Relaxed surfaces of SnSe (Pnma)

Miller indices refer to the conventional cell with roughly a = 11.5 Å, b = 4.2 Å, c = 4.4 Å. A slab's termination, or an adsorbate's site, needn't be the most stable one. Unless it was free, the lattice is the bulk crystal's, which may come from another functional.

A (101) slab (12 Se and 12 Sn atoms), relaxed in r2SCAN+rVV10:
24
Lattice="4.1211 0 0 0 12.4035 0 0 0 27.0567" pbc="T T F"
Sn 3.091 8.832 7.778
Sn 1.03 1.225 8.164
Se 1.03 4.006 8.481
Se 1.03 10.308 8.777
Se 3.091 7.093 9.948
Se 3.091 1.058 9.979
Sn 3.091 4.207 10.273
Sn 3.091 11.012 11.317
Sn 1.03 8.151 11.494
Sn 1.03 2.318 12.394
Se 1.03 5.776 12.871
Se 1.03 12.004 12.897
Se 3.091 2.669 14.186
Se 3.091 8.845 14.16
Sn 3.091 6.127 14.663
Sn 3.091 0.294 15.562
Sn 1.03 9.837 15.74
Sn 1.03 4.238 16.783
Se 1.03 1.352 17.108
Se 1.03 7.387 17.078
Se 3.091 10.541 18.28
Se 3.091 4.44 18.575
Sn 3.091 7.22 18.893
Sn 1.03 12.017 19.279

A (610) slab (24 Se and 24 Sn atoms), relaxed in r2SCAN+rVV10:
48
Lattice="4.5772 0 0 0 27.2819 0 0 0 26.6189" pbc="T T F"
Sn 2.208 13.129 7.445
Sn 0.08 26.77 7.445
Se 0.002 11.586 8.224
Se 2.287 25.227 8.224
Sn 1.855 9.473 9.028
Sn 0.434 23.114 9.028
Se 4.574 0.856 9.629
Se 2.292 14.497 9.629
Se 4.492 7.803 10.029
Se 2.374 21.444 10.029
Sn 1.757 5.767 10.674
Sn 4.173 12.874 10.705
Sn 0.532 19.408 10.674
Sn 2.692 26.515 10.705
Se 2.268 10.752 11.334
Se 0.021 24.393 11.334
Se 4.451 4.071 11.791
Se 2.414 17.712 11.791
Sn 1.728 2.086 12.375
Sn 0.561 15.727 12.375
Sn 4.056 8.98 12.494
Sn 2.81 22.621 12.494
Se 2.198 6.974 13.055
Se 0.091 20.615 13.055
Se 4.486 0.333 13.564
Se 2.379 13.974 13.564
Sn 0.522 11.968 14.125
Sn 1.767 25.609 14.125
Sn 4.016 5.221 14.244
Sn 2.85 18.862 14.244
Se 2.163 3.236 14.828
Se 0.126 16.877 14.828
Se 2.31 10.195 15.285
Se 4.556 23.836 15.285
Sn 4.045 1.54 15.945
Sn 0.404 8.074 15.914
Sn 2.821 15.18 15.945
Sn 1.885 21.715 15.914
Se 0.086 13.145 16.59
Se 2.203 26.786 16.59
Se 2.286 6.451 16.99
Se 0.003 20.092 16.99
Sn 2.722 11.475 17.59
Sn 4.143 25.116 17.59
Se 4.576 9.362 18.395
Se 2.29 23.003 18.395
Sn 2.369 7.819 19.173
Sn 4.497 21.459 19.173
